Relaxed surfaces of TmPt4 (Imma)

Miller indices refer to the conventional cell with roughly a = 4.3 Å, b = 5.7 Å, c = 14.0 Å. A slab's termination, or an adsorbate's site, needn't be the most stable one. Unless it was free, the lattice is the bulk crystal's, which may come from another functional.

A (121) slab with Pt2 beyond the crystal's formula (42 Pt and 10 Tm atoms), relaxed in r2SCAN:
52
Lattice="7.8125 0 0 -3.4585 9.2126 0 0 0 28.4588" pbc="T T F"
Pt 0.185 9.185 8.013
Pt 5.639 1.431 8.823
Pt -0.283 5.678 9.343
Pt -0.086 2.976 9.434
Tm 1.969 7.669 9.382
Pt 4.798 3.811 9.527
Pt 0.03 0.187 9.621
Pt 2.274 4.74 9.614
Tm 2.702 1.844 9.822
Pt 4.546 6.444 9.795
Pt -1.134 8.088 10.013
Pt -1.239 4.511 11.465
Tm 6.424 1.662 11.551
Pt 0.764 8.982 11.608
Pt 0.998 6.259 11.733
Pt 1.185 3.338 11.943
Pt 3.299 7.993 11.895
Tm 3.631 4.976 12.034
Pt 1.344 0.482 12.136
Pt -2.046 6.908 12.273
Pt 3.517 2.112 12.519
Pt 5.554 3.233 13.752
Pt -0.126 7.799 13.837
Pt 5.5 0.388 13.988
Tm -0.071 4.99 14.02
Pt 0.114 2.082 14.229
Pt 2.291 6.689 14.229
Tm 4.653 8.388 14.438
Pt 2.54 3.777 14.471
Pt 4.709 5.579 14.622
Pt 2.486 0.932 14.707
Pt 4.524 2.052 15.94
Pt -1.184 6.469 16.186
Pt -1.116 3.682 16.323
Tm 0.951 8.402 16.425
Pt 6.856 0.826 16.516
Pt 1.283 5.384 16.563
Pt 3.584 7.118 16.726
Tm 1.617 2.502 16.907
Pt 3.818 4.395 16.85
Pt -1.991 8.867 16.994
Pt 5.716 5.29 18.446
Tm 5.339 2.32 18.637
Pt 0.036 6.933 18.663
Pt 0.198 3.977 18.838
Pt 2.308 8.637 18.845
Pt 3.243 0.353 18.932
Pt 0.314 1.189 19.025
Tm 2.613 5.709 19.077
Pt 4.866 7.699 19.116
Pt 2.401 2.734 19.635
Pt 4.397 4.192 20.446

A (121) slab with Pt2Tm beyond the crystal's formula (78 Pt and 20 Tm atoms), relaxed in r2SCAN:
98
Lattice="9.8404 0 0 -4.3489 14.6283 0 0 0 25.6132" pbc="T T F"
Pt 7.459 6.752 7.781
Pt 0.347 14.09 7.783
Tm 4.833 7.903 7.944
Pt 3.78 10.697 7.932
Tm 2.052 0.49 7.954
Pt 8.075 4.059 7.975
Pt 1.173 11.472 8.038
Pt 0.234 6.68 8.123
Pt 2.928 13.91 8.138
Pt 2.018 8.645 8.192
Pt 9.078 1.237 8.28
Pt 5.494 4.996 8.262
Pt -1.558 12.298 8.269
Tm 6.149 1.965 8.416
Pt 2.794 5.891 8.385
Tm -0.896 9.322 8.399
Pt 5.505 13.152 8.404
Pt 3.471 3.264 8.662
Pt 6.287 10.583 8.681
Pt 0.462 4.39 9.465
Pt 3.793 1.074 10.093
Pt 1.196 1.921 10.15
Pt 6.547 8.382 10.091
Pt 3.039 12.002 10.068
Tm 7.675 5.629 10.218
Pt 3.905 9.229 10.287
Tm 0.366 12.965 10.264
Pt 8.253 2.768 10.436
Pt 4.705 6.458 10.517
Pt 1.104 10.097 10.503
Pt -2.451 13.788 10.54
Tm 1.726 7.201 10.609
Pt 5.463 3.652 10.743
Tm 4.506 14.534 10.667
Pt -1.695 10.928 10.761
Pt 2.75 4.577 10.851
Pt -0.837 8.308 10.992
Pt 5.534 11.894 10.979
Pt 6.229 1.032 11.081
Pt 3.005 2.392 12.298
Tm 0.377 3.492 12.403
Pt -0.557 6.148 12.429
Pt 5.754 9.678 12.353
Pt 2.184 13.384 12.365
Pt 6.654 7.061 12.574
Tm 3.102 10.707 12.58
Pt -0.508 14.36 12.599
Pt 1.09 0.571 12.807
Pt 7.41 4.237 12.779
Pt 3.836 7.885 12.807
Pt 0.262 11.533 12.834
Pt 8.18 1.409 13.014
Tm 4.571 5.063 13.034
Pt 1.019 8.709 13.039
Pt 5.489 2.385 13.249
Pt -1.611 9.621 13.185
Tm -2.545 12.277 13.21
Pt 1.918 6.092 13.26
Pt 4.667 13.378 13.315
Pt 5.792 0.109 14.532
Pt 2.138 3.875 14.634
Pt -1.331 7.462 14.621
Pt 4.922 11.193 14.763
Tm 3.166 1.236 14.946
Pt -0.473 4.842 14.853
Pt 2.209 12.117 14.87
Tm 5.947 8.569 15.004
Pt 0.283 1.982 15.073
Pt 6.569 5.673 15.111
Pt 2.968 9.312 15.096
Pt -0.58 13.002 15.178
Tm 7.306 2.804 15.35
Pt 3.767 6.541 15.326
Tm -0.003 10.141 15.395
Pt 8.228 0.067 15.52
Pt 4.633 3.768 15.545
Pt 1.125 7.388 15.522
Pt -3.364 13.848 15.464
Pt -2.63 11.38 16.148
Pt 1.385 5.187 16.932
Pt 4.202 12.505 16.951
Pt 2.168 2.617 17.21
Tm -1.272 6.448 17.214
Pt 4.879 9.878 17.228
Tm 1.523 13.804 17.197
Pt -0.609 3.471 17.344
Pt -1.405 14.533 17.333
Pt 5.655 7.124 17.421
Pt 2.179 10.773 17.351
Pt 4.744 1.86 17.476
Pt -2.402 9.089 17.491
Pt 6.499 4.298 17.575
Pt -0.403 11.71 17.638
Tm 0.129 0.652 17.66
Pt 3.893 5.073 17.681
Tm 2.84 7.867 17.669
Pt 7.326 1.68 17.83
Pt 0.213 9.018 17.832

A (121) slab (80 Pt and 20 Tm atoms), relaxed in r2SCAN:
100
Lattice="9.8404 0 0 -4.3489 14.6283 0 0 0 28.4588" pbc="T T F"
Pt 4.129 11.188 7.967
Pt 4.808 8.836 8.805
Pt 2.043 1.64 9.234
Tm -0.606 2.8 9.35
Pt -1.632 5.594 9.355
Pt 5.604 6.388 9.423
Tm 2.121 10.018 9.405
Pt -1.762 13.531 9.415
Pt -2.497 8.698 9.451
Pt 4.644 1.595 9.588
Pt 6.425 3.556 9.633
Pt 2.882 7.193 9.647
Pt -0.759 10.749 9.683
Pt -4.288 14.553 9.688
Pt 7.196 0.819 9.785
Tm 3.52 4.243 9.799
Pt 0.072 8.049 9.813
Tm 6.182 11.363 9.842
Pt 3.566 12.76 9.96
Pt 0.867 5.503 10.12
Pt 0.462 13.906 10.883
Pt 1.116 3.262 11.477
Pt 7.449 6.891 11.488
Tm 4.8 8.017 11.558
Pt 3.785 10.729 11.642
Pt 1.174 11.452 11.623
Tm 2.225 0.518 11.672
Pt 8.297 4.123 11.705
Pt 9.086 1.358 11.928
Pt 5.497 5.035 11.905
Pt -1.582 12.293 11.881
Pt 1.967 8.71 11.97
Tm 6.135 2.081 12.055
Tm -0.982 9.444 12.054
Pt 2.752 5.879 12.151
Pt 5.485 13.2 12.178
Pt 2.807 14.045 12.153
Pt 3.575 3.223 12.38
Pt 0.116 6.819 12.383
Pt 6.234 10.591 12.55
Pt 0.317 4.583 13.72
Pt 6.577 8.282 13.75
Pt 2.967 12.011 13.818
Tm 0.369 13.106 13.815
Pt 3.785 1.107 13.895
Pt 1.16 1.98 14.006
Tm 7.518 5.626 14.015
Pt 3.863 9.285 14.017
Pt 8.203 2.818 14.229
Pt 4.651 6.467 14.203
Pt 1.108 10.133 14.229
Pt -2.435 13.798 14.256
Tm 8.887 0.011 14.444
Pt -1.647 10.98 14.441
Pt 5.404 3.657 14.453
Pt 2.78 4.53 14.564
Tm 1.846 7.159 14.644
Pt -0.752 8.254 14.641
Pt 6.247 1.054 14.739
Pt 5.479 11.983 14.709
Pt 5.822 9.674 15.909
Pt 2.99 2.414 16.079
Pt 2.1 13.446 16.076
Pt -0.592 6.221 16.306
Pt 6.571 7.066 16.281
Pt -0.537 14.386 16.308
Tm 0.43 3.556 16.403
Tm 3.198 10.821 16.405
Pt 7.319 4.279 16.531
Pt 0.249 11.555 16.489
Pt 1.067 0.602 16.554
Pt 3.797 7.972 16.578
Pt 8.108 1.514 16.754
Tm 4.34 5.119 16.787
Pt 1.042 8.813 16.836
Pt -1.569 9.536 16.817
Tm -2.585 12.248 16.901
Pt 5.449 2.375 16.982
Pt 4.607 13.375 16.971
Pt 1.754 6.359 17.576
Pt 5.698 0.134 18.339
Pt -1.35 7.505 18.499
Tm 5.874 8.902 18.617
Pt 2.143 12.216 18.645
Tm 3.045 1.394 18.66
Pt -0.631 4.818 18.674
Pt 0.14 2.081 18.826
Pt 6.504 5.712 18.771
Pt 2.975 9.517 18.775
Pt -0.666 13.072 18.811
Pt 1.921 4.042 18.87
Pt 3.978 6.734 19.044
Pt 4.713 11.567 19.008
Pt -3.388 13.878 19.036
Pt 8.197 0.043 19.104
Tm 7.17 2.837 19.109
Tm 0.095 10.247 19.054
Pt 4.522 3.997 19.225
Pt -2.592 11.429 19.654
Pt -1.913 9.078 20.492

A (121) slab with Pt6 beyond the crystal's formula (78 Pt and 18 Tm atoms), relaxed in r2SCAN:
96
Lattice="7.8125 0 0 0.8956 18.4253 0 0 0 25.6132" pbc="T T F"
Pt 6.536 4.542 7.801
Tm 6.522 1.678 7.919
Pt 3.242 13.776 7.94
Pt 5.171 18.192 7.934
Pt 0.912 6.158 7.993
Pt 5.451 15.479 8.077
Pt 1.11 3.423 8.247
Pt 5.953 7.086 8.156
Pt 7.739 17.248 8.21
Pt 3.444 7.988 8.312
Pt 2.4 16.227 8.264
Pt 1.32 0.491 8.359
Tm 3.71 5.114 8.37
Pt 5.654 12.654 8.357
Tm 8.094 14.273 8.4
Pt 5.702 9.733 8.54
Pt 3.43 2.167 8.589
Pt 7.886 11.253 8.84
Pt 8.046 8.385 9.278
Pt 2.141 12.363 10.011
Pt 5.392 3.152 10.057
Pt 4.246 17.052 10.088
Tm 7.556 5.206 10.231
Pt 2.307 9.697 10.2
Pt 5.584 0.395 10.286
Tm 4.353 14.232 10.325
Pt 2.264 6.749 10.386
Pt 7.869 2.128 10.473
Pt 4.525 11.326 10.616
Pt 6.73 15.913 10.56
Pt 2.428 3.822 10.687
Tm 4.867 8.216 10.671
Tm 1.304 17.567 10.652
Pt 6.94 13.018 10.796
Pt 2.522 1.021 10.889
Pt 1.332 14.714 10.926
Pt 6.881 10.156 10.999
Pt 4.588 5.44 11.06
Pt 4.503 1.964 12.324
Tm 0.929 8.339 12.34
Pt 1.105 11.211 12.269
Pt 3.274 15.789 12.386
Pt 6.52 6.492 12.475
Pt 6.613 3.734 12.562
Pt 3.289 12.933 12.616
Tm 5.45 17.552 12.604
Pt 1.191 5.465 12.722
Pt 6.895 0.82 12.807
Pt 3.437 10.033 12.807
Pt 5.683 14.601 12.891
Tm 1.423 2.514 13.009
Pt 3.584 7.133 12.997
Pt 8.166 13.574 13.138
Pt 8.073 16.332 13.051
Pt 3.599 4.277 13.227
Pt 5.769 8.855 13.344
Tm 5.944 11.727 13.273
Pt 2.37 18.102 13.29
Pt 7.805 9.91 14.614
Pt 2.285 14.626 14.554
Pt 3.456 0.62 14.725
Pt 5.541 5.352 14.688
Pt 7.746 7.048 14.817
Tm 2.006 11.85 14.942
Pt 4.445 16.244 14.926
Tm 5.569 2.499 14.962
Pt 2.348 8.74 14.997
Pt 7.955 4.153 15.053
Pt 6.817 17.938 15.14
Pt 4.61 13.317 15.228
Pt 0.393 1.246 15.327
Tm 2.52 5.834 15.288
Pt 4.566 10.369 15.414
Tm 7.129 14.86 15.382
Pt 2.627 3.014 15.525
Pt 4.732 7.703 15.602
Pt 1.481 16.914 15.557
Pt 6.64 11.681 16.336
Pt 6.799 8.813 16.774
Pt 3.443 17.899 17.025
Pt 1.171 10.333 17.073
Tm 6.591 5.793 17.213
Tm 3.163 14.952 17.243
Pt 4.657 1.15 17.254
Pt 4.473 3.839 17.35
Pt 1.22 7.412 17.256
Pt 3.43 12.078 17.301
Pt 6.947 2.818 17.403
Pt 5.763 16.643 17.366
Pt 1.423 4.587 17.537
Pt 0.92 12.98 17.457
Pt 5.961 13.908 17.621
Pt 1.703 1.874 17.68
Pt 3.631 6.29 17.673
Tm 8.164 18.388 17.694
Pt 8.15 15.524 17.813

A (121) slab with Pt6 beyond the crystal's formula (78 Pt and 18 Tm atoms), relaxed in r2SCAN:
96
Lattice="9.8404 0 0 -4.3489 14.6283 0 0 0 25.6132" pbc="T T F"
Pt 7.458 6.77 7.732
Tm 4.825 7.916 7.935
Pt 0.309 14.108 7.929
Pt 8.105 4.104 7.968
Pt 3.758 10.681 7.955
Pt 0.23 6.619 8.113
Pt 1.154 11.428 8.069
Pt 1.994 8.626 8.186
Pt 2.869 13.924 8.199
Pt 9.01 1.256 8.323
Pt 5.506 5.021 8.273
Pt -1.527 12.216 8.328
Tm 6.193 2.008 8.412
Pt 2.788 5.895 8.404
Tm -0.907 9.296 8.416
Pt 5.433 13.138 8.495
Pt 6.271 10.591 8.666
Pt 3.496 3.304 8.769
Pt 0.56 4.264 9.369
Pt 3.754 1 9.995
Pt 1.201 1.813 10.136
Pt 6.538 8.404 10.085
Pt 3.025 11.973 10.092
Tm 7.713 5.662 10.182
Pt 3.879 9.213 10.302
Tm 0.368 12.904 10.322
Pt 8.248 2.775 10.426
Pt 4.707 6.48 10.515
Pt 1.096 10.068 10.545
Tm 1.696 7.196 10.607
Pt -2.44 13.758 10.551
Pt 5.484 3.67 10.727
Tm 4.473 14.536 10.709
Pt -1.713 10.922 10.791
Pt 2.759 4.607 10.9
Pt -0.858 8.298 11.02
Pt 5.523 11.905 10.975
Pt 6.176 1.028 11.067
Pt 3.033 2.344 12.227
Tm 0.41 3.445 12.364
Pt -0.53 6.125 12.421
Pt 5.732 9.703 12.351
Pt 2.181 13.38 12.389
Pt 6.67 7.082 12.551
Tm 3.073 10.698 12.589
Pt -0.485 14.345 12.604
Pt 7.424 4.247 12.718
Pt 1.09 0.571 12.807
Pt 3.836 7.885 12.807
Pt 0.248 11.523 12.895
Pt 8.157 1.424 13.009
Tm 4.6 5.071 13.024
Pt 1.002 8.687 13.062
Pt 5.491 2.389 13.224
Pt -1.638 9.645 13.193
Tm -2.578 12.324 13.249
Pt 1.94 6.067 13.262
Pt 4.64 13.425 13.387
Pt 5.846 0.113 14.546
Pt 2.15 3.865 14.639
Pt -1.31 7.471 14.594
Pt 4.913 11.163 14.713
Pt -0.455 4.848 14.823
Tm 3.199 1.234 14.904
Pt 2.188 12.099 14.887
Tm 5.977 8.573 15.006
Pt 0.272 2.011 15.063
Pt 6.576 5.701 15.068
Pt 2.966 9.289 15.099
Pt -0.576 12.995 15.188
Tm 7.304 2.866 15.292
Pt 3.794 6.557 15.311
Tm -0.04 10.108 15.432
Pt 4.648 3.797 15.521
Pt 1.134 7.365 15.529
Pt -3.369 13.956 15.477
Pt 8.268 0.141 15.619
Pt -2.728 11.505 16.245
Pt 4.177 12.466 16.844
Pt 1.401 5.179 16.948
Pt 2.24 2.632 17.118
Tm -1.261 6.473 17.197
Pt 4.885 9.875 17.209
Tm 1.48 13.762 17.201
Pt -0.641 3.554 17.285
Pt 2.166 10.748 17.34
Pt -1.337 14.513 17.29
Pt 4.803 1.846 17.414
Pt 5.678 7.143 17.427
Pt 6.518 4.342 17.544
Pt -2.398 9.15 17.5
Pt -0.432 11.666 17.645
Pt 7.364 1.661 17.684
Pt 3.915 5.089 17.658
Tm 2.847 7.853 17.679
Pt 0.215 8.999 17.881

A (121) slab with Pt2 beyond the crystal's formula (82 Pt and 20 Tm atoms), relaxed in r2SCAN:
102
Lattice="9.8404 0 0 -4.3489 14.6283 0 0 0 28.4588" pbc="T T F"
Pt 1.45 3.893 8.045
Pt 4.167 11.187 7.999
Pt 2.09 1.48 8.822
Pt 4.833 8.815 8.826
Pt 4.655 1.471 9.441
Tm -0.583 2.748 9.414
Pt -1.643 5.56 9.36
Pt 5.601 6.34 9.436
Tm 2.153 9.991 9.406
Pt -1.68 13.568 9.385
Pt -2.478 8.712 9.486
Pt 6.411 3.501 9.584
Pt -4.243 14.52 9.641
Pt 2.915 7.173 9.655
Pt -0.724 10.74 9.708
Pt 7.2 0.761 9.772
Tm 3.553 4.109 9.806
Pt 0.083 8.048 9.832
Tm 6.23 11.379 9.835
Pt 3.602 12.753 10.026
Pt 0.897 5.485 10.077
Pt 0.504 13.883 10.89
Tm 2.234 0.652 11.526
Pt 7.447 6.871 11.477
Pt 1.068 3.377 11.632
Tm 4.808 7.99 11.572
Pt 3.808 10.681 11.633
Pt 1.201 11.434 11.625
Pt 8.262 4.131 11.747
Pt 9.115 1.367 11.931
Pt 5.499 5.015 11.93
Pt -1.563 12.318 11.86
Tm 6.086 2.08 11.978
Pt 1.975 8.682 11.968
Tm -0.961 9.427 12.074
Pt 2.756 5.878 12.179
Pt 5.538 13.225 12.154
Pt 2.837 14.074 12.185
Pt 0.123 6.771 12.339
Pt 3.542 3.253 12.426
Pt 6.257 10.603 12.533
Pt 3.796 1.072 13.822
Pt 6.561 8.291 13.756
Pt 2.993 12.003 13.796
Tm 0.386 13.069 13.825
Pt 0.266 4.649 13.866
Pt 1.172 1.999 14.014
Tm 7.467 5.641 14.022
Pt 3.864 9.281 14.024
Pt 8.203 2.818 14.229
Pt 1.108 10.133 14.229
Pt -2.418 13.8 14.199
Pt 4.634 6.465 14.26
Pt 5.392 3.638 14.444
Pt -1.648 10.985 14.435
Tm 4.589 14.625 14.437
Pt 6.299 0.988 14.593
Pt 2.768 4.565 14.637
Tm 1.83 7.197 14.634
Pt -0.778 8.262 14.663
Pt 5.496 11.974 14.703
Pt 5.799 9.662 15.925
Pt 3.022 2.384 16.032
Pt 2.093 13.494 16.12
Pt -0.622 6.191 16.274
Pt 6.518 7.04 16.304
Pt -0.54 14.387 16.28
Tm 3.177 10.838 16.385
Pt 1.066 0.622 16.528
Tm 0.478 3.557 16.481
Pt 7.29 4.27 16.528
Pt 0.241 11.583 16.491
Pt 3.779 7.948 16.598
Pt 8.143 1.506 16.712
Pt 5.497 2.26 16.827
Pt 1.015 8.832 16.834
Pt -1.592 9.584 16.825
Tm 4.331 4.985 16.932
Tm -2.593 12.275 16.887
Pt 4.609 13.394 16.982
Pt 1.712 6.383 17.568
Pt 5.667 0.152 18.382
Pt -1.386 7.512 18.432
Tm 5.826 8.886 18.623
Pt 2.132 12.217 18.627
Tm 3.012 1.528 18.653
Pt -0.636 4.876 18.687
Pt 6.459 5.745 18.818
Pt 2.94 9.525 18.751
Pt -0.7 13.093 18.804
Pt 0.154 2.136 18.875
Tm 7.148 2.889 19.045
Pt 1.909 4.166 19.018
Pt 4.694 11.553 18.972
Pt -3.386 13.926 19.023
Pt 8.207 0.077 19.099
Pt 3.896 6.697 19.074
Tm 0.062 10.274 19.053
Pt 4.475 4.157 19.637
Pt -2.618 11.451 19.633
Pt 5.115 1.744 20.414
Pt -1.951 9.078 20.46

A (121) slab with Tm beyond the crystal's formula (76 Pt and 20 Tm atoms), relaxed in r2SCAN:
96
Lattice="9.8404 0 0 -4.3489 14.6283 0 0 0 25.6132" pbc="T T F"
Pt 7.511 6.716 7.785
Pt 0.364 14.074 7.801
Tm 2.025 0.325 7.944
Pt 8.044 4.009 7.924
Tm 4.879 7.958 7.894
Pt 3.821 10.729 7.999
Pt 0.286 6.686 8.102
Pt 1.223 11.46 8.103
Pt 2.939 13.793 8.13
Pt 9.095 1.119 8.28
Pt 5.509 4.98 8.31
Pt 2.869 6.039 8.297
Pt 2.04 8.675 8.259
Pt -1.519 12.242 8.31
Tm 6.226 1.88 8.396
Tm -0.861 9.306 8.399
Pt 5.504 13.052 8.445
Pt 6.332 10.515 8.741
Pt 0.472 4.353 9.357
Pt 3.83 1.147 9.924
Pt 6.618 8.227 10.011
Pt 1.209 1.907 10.06
Tm 7.735 5.566 10.209
Pt 3.08 11.977 10.168
Pt 2.942 4.235 10.282
Pt 3.912 9.164 10.312
Tm 0.394 13.005 10.298
Pt 8.273 2.731 10.384
Pt 4.674 6.376 10.462
Pt 1.152 10.097 10.57
Pt -2.422 13.807 10.554
Pt 5.515 3.572 10.669
Tm 1.765 7.001 10.654
Tm 4.525 14.497 10.709
Pt -1.651 10.92 10.787
Pt -0.764 8.285 10.98
Pt 5.6 11.888 11.048
Pt 6.234 0.984 11.068
Pt 3.014 2.348 12.153
Pt 5.843 9.566 12.204
Tm 0.445 3.564 12.286
Pt 2.206 13.383 12.417
Pt -0.582 6.16 12.451
Pt 6.587 6.973 12.558
Pt -0.544 14.32 12.647
Tm 3.302 10.766 12.714
Pt 1.09 0.571 12.807
Pt 7.401 4.219 12.759
Pt 3.836 7.885 12.807
Tm 4.37 5.003 12.899
Pt 0.272 11.551 12.855
Pt 8.217 1.449 12.966
Pt 1.086 8.797 13.055
Pt 5.466 2.386 13.196
Pt -1.586 9.609 13.162
Tm -2.613 12.205 13.327
Pt 1.829 6.203 13.41
Pt 4.659 13.422 13.46
Pt 5.788 0.157 14.545
Pt 2.073 3.882 14.566
Pt -1.404 7.485 14.633
Pt -0.517 4.849 14.826
Tm 3.148 1.273 14.904
Pt 2.158 12.197 14.944
Pt 6.52 5.673 15.044
Tm 5.908 8.769 14.959
Pt 0.254 1.963 15.059
Pt 2.998 9.393 15.151
Pt -0.601 13.038 15.23
Tm 7.278 2.765 15.316
Pt 3.761 6.606 15.301
Pt 4.73 11.535 15.331
Pt 4.592 3.793 15.446
Tm -0.062 10.204 15.404
Pt 1.054 7.542 15.602
Pt -3.377 13.863 15.553
Pt 3.843 14.623 15.69
Pt -2.64 11.417 16.256
Pt 1.34 5.255 16.872
Pt 2.168 2.718 17.168
Tm -1.307 6.463 17.214
Tm 1.446 13.89 17.218
Pt 2.926 0.023 17.333
Pt -0.649 3.528 17.303
Pt 4.803 9.731 17.316
Pt 2.163 10.79 17.303
Pt 5.632 7.095 17.354
Pt 4.734 1.976 17.483
Pt 6.45 4.309 17.511
Pt -2.454 9.084 17.511
Pt 3.851 5.04 17.614
Tm 0.156 0.816 17.669
Tm 2.793 7.811 17.72
Pt -0.372 11.76 17.69
Pt 7.308 1.696 17.812
Pt 0.162 9.054 17.829

A (121) slab with Pt2Tm beyond the crystal's formula (38 Pt and 10 Tm atoms), relaxed in r2SCAN:
48
Lattice="7.8125 0 0 -3.4585 9.2126 0 0 0 25.6132" pbc="T T F"
Pt -1.077 4.613 7.785
Tm 6.643 1.779 7.99
Pt 1.178 6.175 7.992
Pt -1.861 7.105 8.077
Pt 1.262 3.409 8.302
Pt 3.486 8.099 8.266
Pt 1.408 0.573 8.409
Tm 3.845 5.089 8.389
Pt 3.604 2.144 8.722
Pt 0.144 8.212 9.433
Pt 5.54 3.228 10.122
Pt 5.667 0.482 10.2
Tm -0.141 5.259 10.236
Pt 2.336 6.814 10.421
Pt 0.16 2.156 10.593
Tm -2.904 8.308 10.619
Pt 2.468 3.875 10.769
Pt 2.579 1.018 10.904
Pt 4.668 5.542 10.983
Pt 4.548 1.989 12.328
Tm 0.919 8.336 12.397
Pt -1.211 6.507 12.454
Pt -1.072 3.703 12.623
Pt 6.895 0.82 12.807
Pt 1.26 5.427 12.807
Pt 3.591 7.15 12.99
Tm 1.6 2.518 13.216
Pt 3.731 4.346 13.159
Pt -2.029 8.864 13.285
Pt 5.663 5.312 14.63
Pt 3.399 0.622 14.709
Pt 0.051 6.978 14.845
Tm 5.423 2.545 14.994
Pt 2.359 8.698 15.02
Pt 0.183 4.04 15.192
Pt 0.31 1.159 15.413
Tm 2.66 5.594 15.377
Pt 4.791 7.625 15.491
Pt 2.375 2.642 16.18
Pt -1.085 8.709 16.891
Pt 4.569 1.067 17.204
Tm -1.326 5.765 17.224
Pt -0.967 2.754 17.347
Pt 1.257 7.444 17.311
Pt 4.38 3.748 17.536
Pt 1.341 4.678 17.621
Tm 3.689 9.074 17.623
Pt 3.596 6.241 17.828

A (121) slab with Pt2Tm beyond the crystal's formula (78 Pt and 20 Tm atoms), relaxed in r2SCAN:
98
Lattice="9.8404 0 0 -4.3489 14.6283 0 0 0 28.4588" pbc="T T F"
Pt 4.099 11.177 7.991
Pt 4.762 8.806 8.804
Pt 2.023 1.595 9.235
Tm -0.615 2.672 9.402
Pt 5.482 6.347 9.398
Pt -2.506 8.663 9.398
Tm 2.122 9.99 9.449
Pt -1.735 13.517 9.425
Pt 4.612 1.495 9.555
Pt 6.422 3.431 9.726
Pt 2.82 7.153 9.673
Pt -0.754 10.71 9.659
Pt -4.295 14.492 9.729
Pt 7.174 0.726 9.812
Tm 3.49 4.189 9.788
Pt 0.074 7.999 9.811
Tm 6.195 11.33 9.804
Pt 3.556 12.706 10.024
Pt 0.804 5.43 10.178
Pt 7.724 6.477 10.864
Pt 0.53 13.819 10.859
Pt 1.141 3.182 11.507
Tm 4.975 7.965 11.543
Pt 8.362 4.036 11.625
Tm 2.264 0.483 11.687
Pt 3.793 10.667 11.67
Pt 1.161 11.369 11.668
Pt 5.605 5.004 11.819
Pt -1.541 12.255 11.857
Pt 9.088 1.303 12.011
Pt 2.021 8.651 12.031
Tm -1.076 9.326 11.985
Tm 6.119 1.999 12.073
Pt 2.836 5.895 12.158
Pt 5.523 13.193 12.209
Pt 2.843 14.01 12.215
Pt 0.115 6.798 12.335
Pt 3.617 3.236 12.364
Pt 6.278 10.56 12.443
Pt 0.324 4.579 13.702
Tm 7.542 5.745 13.827
Pt 6.547 8.375 13.833
Tm 0.371 13.138 13.801
Pt 3.76 1.129 13.911
Pt 2.973 11.977 13.853
Pt 1.1 1.945 14.055
Pt 3.867 9.276 14.059
Pt 8.203 2.818 14.229
Pt 4.684 6.467 14.17
Pt 1.108 10.133 14.229
Pt -2.468 13.798 14.289
Pt 5.465 3.692 14.404
Pt -1.652 10.99 14.399
Pt 2.805 4.508 14.548
Pt -0.757 8.288 14.606
Pt 5.509 11.89 14.626
Tm 4.514 14.52 14.632
Tm 1.845 7.128 14.658
Pt 6.241 1.058 14.756
Pt 5.778 9.705 16.016
Pt 2.947 2.401 16.095
Pt 2.101 13.468 16.124
Pt -0.627 6.255 16.244
Pt 6.533 7.073 16.25
Pt -0.62 14.371 16.301
Tm 0.446 3.638 16.386
Pt 7.317 4.334 16.448
Pt 0.195 11.614 16.428
Tm 3.292 10.94 16.474
Pt 0.96 0.633 16.64
Pt 3.756 8.01 16.601
Pt 8.043 1.601 16.833
Tm 4.301 5.154 16.772
Pt 1.055 8.896 16.79
Pt -1.578 9.598 16.788
Tm -2.76 12.3 16.916
Pt 5.424 2.455 16.951
Pt 1.686 6.446 17.599
Pt 4.332 13.788 17.595
Pt 5.761 0.207 18.281
Pt -1.34 7.559 18.435
Pt -0.609 4.911 18.647
Pt 2.142 12.266 18.647
Tm 3.075 1.448 18.671
Pt 0.143 2.206 18.733
Pt 6.511 5.773 18.73
Tm 5.861 8.936 18.655
Pt 2.97 9.555 18.8
Pt -0.604 13.113 18.785
Pt 1.952 4.142 18.904
Pt 3.951 6.748 19.034
Tm 0.094 10.275 19.01
Tm 7.18 2.965 19.057
Pt 4.721 11.602 19.061
Pt -3.267 13.918 19.061
Pt 4.542 4.042 19.223
Pt -2.547 11.459 19.654
Pt -1.884 9.089 20.468

A (121) slab with OH added as an adsorbate (1 H, 1 O, 32 Pt and 8 Tm atoms), relaxed in r2SCAN with the first 20 atoms held:
42
Lattice="7.8125 0 0 -3.4585 9.2126 0 0 0 23.289" pbc="T T F"
Tm 6.529 1.702 6.61
Pt -1.198 4.61 6.604
Pt 0.791 8.962 6.699
Pt 0.993 6.261 6.809
Pt -1.947 7.093 6.908
Pt 3.364 8.054 6.949
Pt 1.163 3.449 6.988
Pt 1.307 0.541 7.093
Tm 3.724 5.131 7.157
Pt 3.451 2.147 7.354
Pt 5.474 3.173 8.705
Pt -0.143 7.795 8.841
Pt 5.579 0.398 9.005
Tm -0.076 4.982 9.049
Pt 0.093 2.068 9.175
Pt 2.314 6.681 9.304
Tm -3.067 8.281 9.364
Pt 2.582 3.775 9.476
Pt 2.532 0.972 9.639
Pt 4.675 5.444 9.826
Pt 4.503 2.085 10.957
Pt -1.154 6.538 11.139
Pt -1.185 3.716 11.296
Tm 0.955 8.457 11.411
Pt 6.862 0.817 11.488
Pt 1.285 5.431 11.6
Tm 1.464 2.489 11.74
Pt 3.595 7.106 11.783
Pt -1.997 8.858 12.044
Pt 3.705 4.351 12.111
Pt 5.791 5.369 13.373
Tm 5.457 2.381 13.61
Pt 0.118 6.945 13.68
Pt 0.226 4.04 13.794
Pt 2.343 8.706 13.793
Pt 3.304 0.392 13.894
Pt 0.38 1.262 13.992
Pt 2.583 2.883 14.18
Pt 4.9 7.738 14.162
Tm 2.7 5.812 14.334
O 3.976 6.617 15.826
H 4.637 6.396 16.484
